Relaxed structures from a DFT study of Al on Rh's site at the 1/2⟨110⟩ 60° dislocation in Rh (Fm-3m)

They can include metastable forms and reference structures, such as a clean host or a free molecule. Learned potentials proposed many of the starting structures, and made any amorphous part.

The defect in the dipole's cell (AlRh629), relaxed in PBEsol with the first 420 atoms held:
630
Lattice="40.6923 0 -0.6684 1.2043 26.2167 0.6924 0 0 8.0214" pbc="T T T"
Rh 39.639 9.877 -0.299
Rh 25.884 3.016 -0.175
Rh 21.156 3.115 -0.21
Rh 22.783 5.244 -0.15
Rh 38.204 7.618 -0.202
Rh 35.098 9.699 -0.171
Rh 36.579 11.949 -0.233
Rh 33.828 0.95 -0.06
Rh 30.61 3.037 -0.112
Rh 35.337 3.162 -0.056
Rh 27.461 5.187 -0.125
Rh 32.133 5.243 -0.098
Rh 36.815 5.379 -0.078
Rh 24.398 7.395 -0.107
Rh 29.011 7.377 -0.102
Rh 19.806 7.525 -0.113
Rh 33.62 7.463 -0.122
Rh 38.6 1.124 0.007
Rh 40.088 3.338 0.003
Rh 2.021 7.829 0.24
Rh 0.868 5.543 0.703
Rh 36.815 22.917 0.705
Rh 38.303 25.131 0.701
Rh 2.701 1.299 0.774
Rh 40.088 20.876 0.786
Rh 41.566 23.092 0.764
Rh 7.524 1.367 0.937
Rh 4.237 3.482 0.891
Rh 40.325 14.306 0.942
Rh 38.699 18.637 0.91
Rh 17.13 1.117 1.041
Rh 12.33 1.321 1.006
Rh 9.119 3.534 1.036
Rh 40.47 7.722 1.049
Rh 38.845 12.043 1.031
Rh 37.264 16.377 1.008
Rh 23.523 3.05 1.142
Rh 18.78 3.206 1.115
Rh 13.991 3.427 1.091
Rh 5.761 5.64 1.101
Rh 37.373 9.78 1.11
Rh 35.793 14.118 1.095
Rh 31.446 0.884 1.229
Rh 28.246 3.013 1.191
Rh 25.124 5.201 1.198
Rh 29.797 5.202 1.227
Rh 20.435 5.313 1.179
Rh 34.471 5.305 1.249
Rh 15.682 5.508 1.171
Rh 10.679 5.668 1.161
Rh 22.096 7.448 1.227
Rh 26.704 7.371 1.234
Rh 31.317 7.41 1.23
Rh 35.918 7.533 1.186
Rh 17.535 7.624 1.223
Rh 13.092 7.872 1.235
Rh 32.817 9.634 1.207
Rh 34.31 11.87 1.167
Rh 36.211 1.033 1.312
Rh 32.972 3.09 1.255
Rh 37.709 3.246 1.306
Rh 39.172 5.462 1.281
Rh 8.712 7.89 1.279
Rh 14.644 9.988 1.295
Rh 10.167 10.113 1.344
Rh 16.198 12.118 1.341
Rh 4.257 7.856 1.431
Rh 5.706 10.07 1.444
Rh 7.198 12.293 1.428
Rh 11.697 12.292 1.371
Rh 13.247 14.443 1.402
Rh 8.709 14.504 1.432
Rh 2.382 25.305 1.436
Rh 2.685 12.212 1.54
Rh 4.172 14.444 1.496
Rh 1.112 16.556 1.548
Rh 5.676 16.668 1.478
Rh 10.244 16.691 1.451
Rh 2.59 18.792 1.498
Rh 7.199 18.879 1.478
Rh 11.812 18.861 1.483
Rh 4.077 21.012 1.474
Rh 13.427 21.012 1.526
Rh 8.749 21.069 1.501
Rh 5.6 23.218 1.488
Rh 7.151 25.407 1.544
Rh 1.209 9.975 1.613
Rh 15.054 23.141 1.586
Rh 10.326 23.24 1.551
Rh 11.919 25.398 1.622
Rh 16.687 25.248 1.658
Rh 35.906 25.035 1.999
Rh 0.304 1.219 2.051
Rh 1.797 3.434 2.077
Rh 37.731 20.793 2.1
Rh 39.194 23.009 2.075
Rh 40.692 25.222 2.07
Rh 5.11 1.342 2.204
Rh 40.986 18.722 2.196
Rh 9.931 1.367 2.315
Rh 6.673 3.512 2.323
Rh 3.327 5.594 2.303
Rh 41.111 12.137 2.288
Rh 39.531 16.474 2.272
Rh 36.434 18.532 2.334
Rh 14.732 1.227 2.363
Rh 16.392 3.313 2.441
Rh 11.568 3.517 2.406
Rh 39.639 9.877 2.374
Rh 36.579 11.949 2.441
Rh 38.059 14.212 2.351
Rh 25.884 3.016 2.499
Rh 21.156 3.115 2.464
Rh 22.783 5.244 2.524
Rh 27.461 5.187 2.549
Rh 18.073 5.403 2.511
Rh 13.223 5.612 2.504
Rh 8.193 5.663 2.482
Rh 38.204 7.618 2.472
Rh 35.098 9.699 2.502
Rh 33.828 0.95 2.613
Rh 30.61 3.037 2.562
Rh 35.337 3.162 2.617
Rh 32.133 5.243 2.576
Rh 36.815 5.379 2.596
Rh 24.398 7.395 2.567
Rh 29.011 7.377 2.572
Rh 19.806 7.525 2.561
Rh 33.62 7.463 2.552
Rh 15.296 7.746 2.563
Rh 10.905 7.923 2.589
Rh 16.886 9.868 2.619
Rh 38.6 1.124 2.681
Rh 40.088 3.338 2.677
Rh 6.492 7.859 2.666
Rh 7.936 10.096 2.723
Rh 12.404 10.082 2.652
Rh 13.949 12.223 2.691
Rh 9.446 12.31 2.731
Rh 4.946 12.263 2.812
Rh 6.442 14.485 2.795
Rh 10.978 14.492 2.751
Rh 3.393 16.621 2.843
Rh 7.96 16.694 2.798
Rh 12.528 16.655 2.783
Rh 4.893 18.845 2.82
Rh 14.114 18.809 2.823
Rh 9.506 18.885 2.816
Rh 1.739 20.95 2.801
Rh 6.413 21.054 2.822
Rh 3.238 23.165 2.794
Rh 4.764 25.371 2.82
Rh 2.021 7.829 2.913
Rh 3.464 10.04 2.855
Rh 1.901 14.385 2.884
Rh 11.086 21.055 2.852
Rh 7.963 23.243 2.859
Rh 12.687 23.206 2.908
Rh 9.538 25.418 2.928
Rh 14.3 25.339 2.979
Rh 2.701 1.299 3.447
Rh 0.868 5.543 3.376
Rh 36.815 22.917 3.379
Rh 41.566 23.092 3.438
Rh 38.303 25.131 3.375
Rh 40.088 20.876 3.459
Rh 7.524 1.367 3.611
Rh 4.237 3.482 3.565
Rh 40.325 14.306 3.616
Rh 38.699 18.637 3.584
Rh 17.13 1.117 3.714
Rh 12.33 1.321 3.679
Rh 9.119 3.534 3.71
Rh 40.47 7.722 3.722
Rh 38.845 12.043 3.705
Rh 37.264 16.377 3.682
Rh 23.523 3.05 3.816
Rh 18.78 3.206 3.788
Rh 13.991 3.427 3.765
Rh 15.682 5.508 3.845
Rh 5.761 5.64 3.775
Rh 10.679 5.668 3.835
Rh 37.373 9.78 3.784
Rh 34.31 11.87 3.84
Rh 35.793 14.118 3.769
Rh 31.446 0.884 3.903
Rh 28.247 3.013 3.864
Rh 32.972 3.09 3.929
Rh 25.124 5.201 3.871
Rh 29.797 5.202 3.901
Rh 20.435 5.313 3.852
Rh 34.471 5.305 3.923
Rh 22.096 7.448 3.901
Rh 26.704 7.371 3.908
Rh 31.317 7.41 3.904
Rh 35.918 7.533 3.86
Rh 17.535 7.624 3.897
Rh 13.092 7.872 3.909
Rh 32.817 9.634 3.881
Rh 36.211 1.033 3.985
Rh 37.709 3.246 3.98
Rh 39.172 5.462 3.955
Rh 8.712 7.89 3.953
Rh 14.644 9.988 3.969
Rh 10.167 10.113 4.018
Rh 16.198 12.118 4.015
Rh 11.697 12.292 4.044
Rh 4.257 7.856 4.105
Rh 5.706 10.07 4.117
Rh 7.198 12.293 4.102
Rh 13.247 14.443 4.076
Rh 8.709 14.504 4.106
Rh 10.244 16.691 4.125
Rh 4.077 21.012 4.148
Rh 2.382 25.305 4.11
Rh 2.685 12.212 4.213
Rh 4.172 14.444 4.17
Rh 1.112 16.556 4.222
Rh 5.676 16.668 4.152
Rh 2.59 18.792 4.172
Rh 7.199 18.879 4.152
Rh 11.812 18.861 4.156
Rh 13.427 21.012 4.2
Rh 8.749 21.069 4.175
Rh 5.6 23.218 4.161
Rh 10.326 23.24 4.225
Rh 7.151 25.407 4.217
Rh 1.209 9.975 4.286
Rh 15.054 23.141 4.26
Rh 16.687 25.248 4.332
Rh 11.919 25.398 4.295
Rh 0.304 1.219 4.725
Rh 39.194 23.009 4.749
Rh 35.906 25.035 4.672
Rh 40.692 25.222 4.744
Rh 1.797 3.434 4.751
Rh 37.731 20.793 4.774
Rh 5.11 1.342 4.877
Rh 39.531 16.474 4.946
Rh 40.986 18.722 4.87
Rh 14.732 1.227 5.036
Rh 9.931 1.367 4.989
Rh 6.672 3.512 4.996
Rh 3.327 5.594 4.977
Rh 39.639 9.877 5.048
Rh 41.111 12.137 4.962
Rh 38.059 14.212 5.025
Rh 36.434 18.532 5.008
Rh 21.156 3.115 5.138
Rh 16.392 3.313 5.115
Rh 11.568 3.517 5.079
Rh 38.204 7.618 5.146
Rh 36.579 11.949 5.114
Rh 25.884 3.016 5.173
Rh 30.61 3.037 5.236
Rh 22.783 5.244 5.198
Rh 27.461 5.187 5.223
Rh 32.133 5.243 5.25
Rh 18.073 5.403 5.184
Rh 13.223 5.612 5.177
Rh 8.193 5.663 5.156
Rh 24.398 7.395 5.241
Rh 29.011 7.377 5.246
Rh 19.806 7.525 5.234
Rh 33.62 7.463 5.226
Rh 15.296 7.746 5.237
Rh 35.098 9.699 5.176
Rh 33.828 0.95 5.287
Rh 35.337 3.162 5.291
Rh 40.088 3.338 5.35
Rh 36.815 5.379 5.27
Rh 6.492 7.859 5.34
Rh 10.905 7.923 5.263
Rh 16.886 9.868 5.293
Rh 12.404 10.082 5.325
Rh 38.6 1.124 5.354
Rh 7.936 10.096 5.397
Rh 13.949 12.223 5.365
Rh 9.446 12.31 5.404
Rh 10.978 14.492 5.425
Rh 3.464 10.04 5.529
Rh 4.946 12.263 5.486
Rh 6.442 14.485 5.469
Rh 3.393 16.621 5.517
Rh 7.96 16.694 5.472
Rh 12.528 16.655 5.456
Rh 4.893 18.845 5.494
Rh 14.114 18.809 5.497
Rh 9.506 18.885 5.49
Rh 1.739 20.95 5.475
Rh 6.413 21.054 5.496
Rh 11.086 21.055 5.526
Rh 3.238 23.165 5.468
Rh 7.963 23.243 5.533
Rh 4.764 25.371 5.494
Rh 2.021 7.829 5.587
Rh 1.901 14.385 5.557
Rh 12.687 23.206 5.582
Rh 9.538 25.418 5.602
Rh 14.3 25.339 5.653
Rh 0.868 5.543 6.05
Rh 38.303 25.131 6.049
Rh 2.701 1.299 6.121
Rh 40.088 20.876 6.133
Rh 36.815 22.917 6.052
Rh 41.566 23.092 6.112
Rh 4.237 3.482 6.239
Rh 7.524 1.367 6.284
Rh 40.325 14.306 6.29
Rh 38.699 18.637 6.258
Rh 17.13 1.117 6.388
Rh 12.33 1.321 6.353
Rh 13.991 3.427 6.438
Rh 9.119 3.534 6.383
Rh 5.761 5.64 6.449
Rh 40.47 7.722 6.396
Rh 38.845 12.043 6.378
Rh 35.793 14.118 6.442
Rh 37.264 16.377 6.356
Rh 23.523 3.05 6.489
Rh 28.247 3.013 6.538
Rh 18.78 3.206 6.462
Rh 25.124 5.201 6.545
Rh 20.435 5.313 6.526
Rh 15.682 5.508 6.518
Rh 10.679 5.668 6.509
Rh 35.918 7.533 6.533
Rh 37.373 9.78 6.457
Rh 34.31 11.87 6.514
Rh 31.446 0.884 6.576
Rh 32.972 3.09 6.603
Rh 29.797 5.202 6.575
Rh 34.471 5.305 6.596
Rh 39.172 5.462 6.629
Rh 22.096 7.448 6.574
Rh 26.704 7.371 6.581
Rh 31.317 7.41 6.577
Rh 17.535 7.624 6.571
Rh 8.712 7.89 6.627
Rh 13.092 7.872 6.583
Rh 32.817 9.634 6.554
Rh 14.644 9.988 6.643
Rh 36.211 1.033 6.659
Rh 37.709 3.246 6.654
Rh 10.167 10.113 6.691
Rh 16.198 12.118 6.689
Rh 11.697 12.292 6.718
Rh 4.257 7.856 6.778
Rh 5.706 10.071 6.791
Rh 7.198 12.293 6.775
Rh 4.172 14.444 6.843
Rh 13.247 14.443 6.75
Rh 8.709 14.504 6.78
Rh 5.676 16.668 6.826
Rh 10.244 16.691 6.799
Rh 2.59 18.792 6.846
Rh 7.199 18.879 6.826
Rh 11.812 18.861 6.83
Rh 4.077 21.012 6.821
Rh 8.749 21.069 6.848
Rh 5.6 23.218 6.835
Rh 2.382 25.305 6.784
Rh 2.685 12.212 6.887
Rh 1.112 16.556 6.895
Rh 13.427 21.012 6.874
Rh 15.054 23.141 6.934
Rh 10.326 23.24 6.898
Rh 7.151 25.407 6.891
Rh 1.209 9.975 6.96
Rh 16.687 25.248 7.006
Rh 11.919 25.398 6.969
Rh 35.906 25.035 7.346
Rh 0.304 1.219 7.398
Rh 1.797 3.434 7.424
Rh 37.731 20.793 7.447
Rh 39.194 23.009 7.422
Rh 40.692 25.222 7.417
Rh 40.986 18.722 7.544
Rh 5.11 1.342 7.551
Rh 41.111 12.137 7.635
Rh 39.531 16.474 7.62
Rh 14.732 1.227 7.71
Rh 9.931 1.367 7.662
Rh 6.672 3.512 7.67
Rh 3.327 5.594 7.651
Rh 38.059 14.212 7.698
Rh 36.434 18.532 7.681
Rh 16.392 3.313 7.788
Rh 11.568 3.517 7.753
Rh 8.193 5.663 7.829
Rh 18.073 5.403 7.858
Rh 13.223 5.612 7.851
Rh 15.296 7.746 7.911
Rh 10.905 7.924 7.936
Rh 6.492 7.859 8.014
Rh 16.886 9.868 7.967
Rh 12.404 10.082 7.999
Rh 13.949 12.223 8.038
Rh 7.936 10.096 8.07
Rh 9.446 12.31 8.078
Rh 6.442 14.485 8.143
Rh 10.978 14.492 8.1
Rh 7.96 16.694 8.146
Rh 12.528 16.655 8.131
Rh 1.739 20.95 8.149
Rh 3.238 23.165 8.142
Rh 3.464 10.04 8.202
Rh 4.946 12.263 8.16
Rh 1.901 14.385 8.232
Rh 3.393 16.621 8.191
Rh 4.893 18.845 8.168
Rh 14.114 18.809 8.171
Rh 9.506 18.885 8.164
Rh 6.413 21.054 8.171
Rh 11.086 21.055 8.2
Rh 7.963 23.243 8.207
Rh 4.764 25.371 8.168
Rh 12.687 23.206 8.256
Rh 14.3 25.339 8.327
Rh 9.538 25.418 8.276
Rh 19.524 1.009 -0.281
Rh 29.06 0.849 -0.166
Rh 24.291 0.858 -0.243
Rh 33.525 14.043 -0.163
Rh 25.965 9.564 -0.076
Rh 30.534 9.588 -0.102
Rh 21.404 9.666 -0.066
Rh 27.501 11.748 -0.058
Rh 32.038 11.813 -0.12
Rh 29.008 13.968 -0.051
Rh 22.962 11.808 -0.024
Rh 24.513 13.965 0.007
Rh 26.031 16.152 0.027
Rh 23.15 18.383 0.143
Rh 27.461 18.385 0.087
Rh 25.558 20.579 0.233
Rh 30.451 20.618 0.282
Rh 27.101 22.729 0.345
Rh 22.225 22.827 0.288
Rh 23.882 24.932 0.376
Rh 28.69 24.892 0.444
Rh 31.975 22.775 0.491
Rh 33.51 24.956 0.604
Rh 35.341 20.711 0.676
Rh 26.672 0.838 1.124
Rh 21.912 0.915 1.074
Rh 34.183 18.428 1.141
Rh 31.263 13.995 1.237
Rh 32.742 16.216 1.195
Rh 23.682 9.599 1.267
Rh 28.25 9.563 1.253
Rh 19.139 9.757 1.276
Rh 25.23 11.758 1.298
Rh 29.768 11.774 1.254
Rh 20.699 11.895 1.322
Rh 26.765 13.937 1.321
Rh 28.262 16.172 1.327
Rh 22.26 14.032 1.359
Rh 17.764 14.255 1.384
Rh 23.807 16.172 1.4
Rh 19.326 16.388 1.431
Rh 14.807 16.591 1.443
Rh 29.714 18.399 1.382
Rh 25.297 18.318 1.491
Rh 20.914 18.512 1.488
Rh 16.412 18.733 1.491
Rh 18.138 20.854 1.541
Rh 22.984 20.644 1.555
Rh 28.014 20.597 1.577
Rh 19.819 22.944 1.611
Rh 24.643 22.735 1.653
Rh 29.537 22.747 1.734
Rh 26.281 24.888 1.74
Rh 21.479 25.03 1.69
Rh 32.882 20.661 1.756
Rh 31.101 24.913 1.851
Rh 34.412 22.821 1.975
Rh 24.291 0.858 2.431
Rh 19.524 1.008 2.393
Rh 34.999 16.281 2.438
Rh 29.059 0.848 2.508
Rh 33.525 14.044 2.511
Rh 25.966 9.562 2.598
Rh 30.534 9.589 2.571
Rh 21.405 9.666 2.608
Rh 22.962 11.811 2.648
Rh 27.498 11.759 2.617
Rh 32.038 11.813 2.554
Rh 29.012 13.969 2.622
Rh 30.499 16.185 2.606
Rh 31.934 18.402 2.625
Rh 18.445 12.002 2.667
Rh 24.512 13.959 2.681
Rh 20.013 14.14 2.711
Rh 15.511 14.361 2.731
Rh 26.046 16.127 2.706
Rh 21.566 16.27 2.758
Rh 17.074 16.502 2.776
Rh 23.113 18.387 2.819
Rh 27.495 18.369 2.773
Rh 18.693 18.634 2.829
Rh 25.527 20.58 2.905
Rh 20.531 20.752 2.882
Rh 15.776 20.944 2.872
Rh 17.431 23.051 2.937
Rh 30.443 20.619 2.955
Rh 27.089 22.721 3.022
Rh 22.218 22.83 2.963
Rh 23.883 24.928 3.049
Rh 19.081 25.14 3.011
Rh 28.686 24.889 3.118
Rh 31.974 22.772 3.165
Rh 35.342 20.712 3.35
Rh 33.509 24.955 3.278
Rh 21.911 0.916 3.747
Rh 26.672 0.838 3.798
Rh 34.184 18.428 3.81
Rh 23.682 9.598 3.941
Rh 28.25 9.564 3.924
Rh 19.139 9.758 3.949
Rh 29.768 11.774 3.928
Rh 31.263 13.995 3.913
Rh 32.742 16.217 3.869
Rh 25.231 11.758 3.973
Rh 20.698 11.896 3.994
Rh 26.765 13.935 3.99
Rh 22.26 14.033 4.036
Rh 28.267 16.168 4.003
Rh 17.764 14.256 4.058
Rh 23.806 16.171 4.076
Rh 19.326 16.388 4.108
Rh 14.807 16.591 4.117
Rh 25.305 18.302 4.104
Rh 29.713 18.4 4.062
Rh 20.919 18.514 4.168
Rh 16.411 18.733 4.162
Rh 22.973 20.645 4.219
Rh 28.009 20.594 4.249
Rh 18.139 20.854 4.215
Rh 24.641 22.736 4.327
Rh 19.82 22.944 4.285
Rh 32.886 20.663 4.431
Rh 29.535 22.744 4.407
Rh 26.279 24.886 4.415
Rh 21.48 25.029 4.364
Rh 31.1 24.913 4.524
Rh 34.414 22.821 4.649
Rh 24.291 0.858 5.105
Rh 19.524 1.009 5.067
Rh 34.999 16.281 5.112
Rh 29.057 0.848 5.181
Rh 30.533 9.589 5.245
Rh 32.038 11.813 5.228
Rh 33.525 14.044 5.184
Rh 25.965 9.564 5.273
Rh 21.404 9.666 5.282
Rh 27.501 11.749 5.293
Rh 22.963 11.809 5.32
Rh 18.446 12.004 5.341
Rh 29.009 13.968 5.298
Rh 30.497 16.189 5.282
Rh 31.947 18.401 5.298
Rh 24.512 13.962 5.355
Rh 20.012 14.142 5.383
Rh 15.511 14.361 5.405
Rh 26.038 16.144 5.382
Rh 21.573 16.275 5.434
Rh 17.074 16.501 5.451
Rh 23.168 18.389 5.499
Rh 27.456 18.388 5.473
Rh 18.68 18.634 5.506
Rh 15.776 20.943 5.545
Rh 25.52 20.555 5.572
Rh 30.449 20.617 5.627
Rh 20.529 20.749 5.557
Rh 22.225 22.828 5.638
Rh 17.431 23.051 5.61
Rh 27.087 22.721 5.697
Rh 23.882 24.932 5.725
Rh 19.081 25.14 5.685
Rh 31.974 22.774 5.838
Rh 28.686 24.888 5.792
Rh 35.342 20.711 6.023
Rh 33.51 24.956 5.951
Rh 21.912 0.915 6.421
Rh 26.672 0.839 6.471
Rh 32.742 16.216 6.543
Rh 34.185 18.427 6.486
Rh 23.682 9.599 6.615
Rh 28.251 9.56 6.599
Rh 19.139 9.759 6.623
Rh 25.231 11.766 6.647
Rh 29.768 11.773 6.602
Rh 31.262 13.995 6.586
Rh 20.701 11.901 6.669
Rh 26.762 13.947 6.668
Rh 22.255 14.019 6.707
Rh 17.765 14.257 6.732
Rh 23.806 16.153 6.747
Rh 28.26 16.169 6.676
Rh 29.7 18.404 6.735
Rh 19.332 16.392 6.78
Rh 14.806 16.591 6.791
Al 25.294 18.357 6.824
Rh 20.939 18.515 6.835
Rh 16.407 18.733 6.838
Rh 22.992 20.639 6.901
Rh 28.027 20.605 6.925
Rh 18.139 20.855 6.889
Rh 24.653 22.724 7
Rh 19.82 22.944 6.959
Rh 21.48 25.028 7.038
Rh 32.885 20.663 7.104
Rh 29.544 22.748 7.082
Rh 26.279 24.888 7.088
Rh 31.103 24.915 7.198
Rh 34.414 22.821 7.323
Rh 35 16.281 7.786
Rh 18.446 12.003 8.014
Rh 30.496 16.19 7.954
Rh 31.948 18.4 7.965
Rh 20.012 14.142 8.059
Rh 15.511 14.361 8.078
Rh 21.572 16.272 8.103
Rh 17.074 16.501 8.123
Rh 18.681 18.634 8.173
Rh 20.531 20.748 8.229
Rh 15.775 20.943 8.22
Rh 17.431 23.051 8.284
Rh 19.081 25.14 8.358
